Relaxed crystal structures

Pd2MnSn (Fm-3m), relaxed in PBE:
{"group": "Fm-3m", "cell": {"a": 6.424}, "sites": [["Mn", "4a", 0, 0, 0], ["Sn", "4b", 0.5, 0.5, 0.5], ["Pd", "8c", 0.25, 0.25, 0.25]]}
